Relaxed crystal structures

BaCl2·2H2O (P21/c), relaxed in r2SCAN:
{"group": "P2_1/c", "cell": {"a": 6.717, "b": 10.921, "c": 9.684, "beta": 132.78}, "sites": [["Ba", "4e", 0.1032, 0.2141, 0.1472], ["O", "4e", 0.3053, 0.1488, 0.5102], ["O", "4e", 0.4423, 0.6412, 0.562], ["H", "4e", 0.2385, 0.0659, 0.492], ["H", "4e", 0.4385, 0.6254, 0.4606], ["H", "4e", 0.4841, 0.5622, 0.6242], ["H", "4e", 0.5027, 0.1379, 0.6024], ["Cl", "4e", 0.0751, 0.5812, 0.7101], ["Cl", "4e", 0.3396, 0.6035, 0.2005]]}

Ba3Ga2O5Cl2 (I213), relaxed in r2SCAN:
{"group": "I2_13", "cell": {"a": 9.925}, "sites": [["Ba", "12b", 0.4075, 0, 0.25], ["Ga", "8a", 0.095, 0.095, 0.095], ["O", "12b", 0.1406, 0, 0.25], ["O", "8a", 0.9898, 0.9898, 0.9898], ["Cl", "8a", 0.3079, 0.3079, 0.3079]]}

BaPbCl4 (Pmc21), relaxed in r2SCAN:
{"group": "Pmc2_1", "cell": {"a": 4.645, "b": 9.272, "c": 7.875}, "sites": [["Pb", "2a", 0, 0.8507, 0.26], ["Ba", "2b", 0.5, 0.6383, 0.7801], ["Cl", "2a", 0, 0.1629, 0.1731], ["Cl", "2b", 0.5, 0.3168, 0.8897], ["Cl", "2a", 0, 0.5783, 0.0668], ["Cl", "2b", 0.5, 0.8999, 1.0299]]}

BaSnCl4 (Amm2), relaxed in r2SCAN:
{"group": "Amm2", "cell": {"a": 7.125, "b": 7.191, "c": 7.355}, "sites": [["Ba", "2a", 0, 0, 0], ["Sn", "2b", 0.5, 0, 0.431], ["Cl", "8f", 0.2588, 0.2407, 0.2556]]}

BaPbCl4 (P4/mmm), relaxed in r2SCAN:
{"group": "P4/mmm", "cell": {"a": 5.063, "c": 7.193}, "sites": [["Ba", "1a", 0, 0, 0], ["Pb", "1d", 0.5, 0.5, 0.5], ["Cl", "4i", 0, 0.5, 0.2605]]}

Ba2PbCl6 (Fmm2), relaxed in r2SCAN:
{"group": "Fmm2", "cell": {"a": 21.741, "b": 7.22, "c": 7.222}, "sites": [["Pb", "4a", 0, 0, 0.978], ["Ba", "8d", 0.1645, 0, 0.4894], ["Cl", "16e", 0.0789, 0.2513, 0.2404], ["Cl", "8b", 0.25, 0.25, 0.2391]]}

Ba2PbBrCl5 (Cm), relaxed in r2SCAN:
{"group": "Cm", "cell": {"a": 22.322, "b": 5.106, "c": 5.247, "beta": 100.96}, "sites": [["Ba", "2a", 0, 0, 0], ["Ba", "2a", 0.3324, 0, 0.3639], ["Pb", "2a", 0.6597, 0, 0.6163], ["Br", "2a", 0.2396, 0, 0.7873], ["Cl", "2a", 0.0802, 0, 0.5634], ["Cl", "2a", 0.4147, 0, 0.9296], ["Cl", "2a", 0.5869, 0, 0.0842], ["Cl", "2a", 0.748, 0, 0.2929], ["Cl", "2a", 0.9166, 0, 0.4314]]}

BaPbBr2Cl2 (Pc), relaxed in r2SCAN:
{"group": "Pc", "cell": {"a": 4.778, "b": 9.402, "c": 8.045, "beta": 90.55}, "sites": [["Ba", "2a", 0, 0.1279, 0], ["Pb", "2a", 0.4199, 0.3774, 0.5441], ["Br", "2a", 0.024, 0.425, 0.2337], ["Br", "2a", 0.4951, 0.0807, 0.297], ["Cl", "2a", 0.5009, 0.322, 0.9025], ["Cl", "2a", 0.9816, 0.1924, 0.6153]]}

BaPbBr3Cl (Pmc21), relaxed in r2SCAN:
{"group": "Pmc2_1", "cell": {"a": 4.82, "b": 9.668, "c": 8.132}, "sites": [["Ba", "2a", 0, 0.131, 0], ["Pb", "2b", 0.5, 0.3412, 0.4934], ["Br", "2a", 0, 0.3923, 0.2622], ["Br", "2b", 0.5, 0.0712, 0.2967], ["Br", "2b", 0.5, 0.3403, 0.9006], ["Cl", "2a", 0, 0.1782, 0.6198]]}

BaPbBr3Cl (Pmc21), relaxed in PBE0:
{"group": "Pmc2_1", "cell": {"a": 4.837, "b": 9.699, "c": 8.176}, "sites": [["Ba", "2a", 0, 0.1334, 0], ["Pb", "2b", 0.5, 0.3356, 0.4928], ["Br", "2a", 0, 0.3871, 0.2686], ["Br", "2b", 0.5, 0.0712, 0.2983], ["Br", "2b", 0.5, 0.3419, 0.9023], ["Cl", "2a", 0, 0.1738, 0.6222]]}

BaPbBr3Cl (P21/m), relaxed in r2SCAN:
{"group": "P2_1/m", "cell": {"a": 8.1, "b": 4.824, "c": 9.565, "beta": 90.16}, "sites": [["Pb", "2e", 0.2439, 0.25, 0.1057], ["Ba", "2e", 0.7563, 0.25, 0.3932], ["Cl", "2e", 0.1408, 0.25, 0.4196], ["Br", "2e", 0.6436, 0.25, 0.0623], ["Br", "2e", 0.027, 0.25, 0.8394], ["Br", "2e", 0.5222, 0.25, 0.6728]]}

BaPbBr3Cl (Pmn21), relaxed in r2SCAN:
{"group": "Pmn2_1", "cell": {"a": 4.858, "b": 8.142, "c": 9.538}, "sites": [["Ba", "2a", 0, 0.0087, 0.118], ["Pb", "2a", 0, 0.4899, 0.4114], ["Cl", "2a", 0, 0.8727, 0.428], ["Br", "2a", 0, 0.4094, 0.0709], ["Br", "2a", 0, 0.7811, 0.8254], ["Br", "2a", 0, 0.2697, 0.6574]]}
